Relaxed point defects in LuOsGa3 (Pm-3m)

Each is one defect in a periodic cell, named by the atoms that it adds and removes. Nearby atoms may have rearranged, and its site needn't be the most stable one. Unless it was free, the lattice is the bulk crystal's, which may come from another functional.

One interstitial H atom (Ga9HLu3Os3), relaxed in r2SCAN with the lattice free:
16
Lattice="0 6.31 -0.0018 0 -0.0018 6.31 6.4482 6.3082 6.3082" pbc="T T T"
Ga 1.379 7.627 1.357
Lu 0.003 3.135 3.127
Os 0.003 6.265 3.148
Ga 1.379 4.904 4.946
Ga 1.28 1.3 4.962
H 3.227 7.46 5.111
Os 0.003 3.113 6.307
Os 3.227 6.262 6.309
Lu 3.227 9.444 6.325
Ga 1.358 4.935 7.636
Ga 5.096 11.245 7.634
Ga 5.075 7.625 7.667
Lu 3.227 6.244 9.437
Ga 3.227 9.43 9.449
Ga 5.173 7.609 11.27
Ga 5.075 11.212 11.254
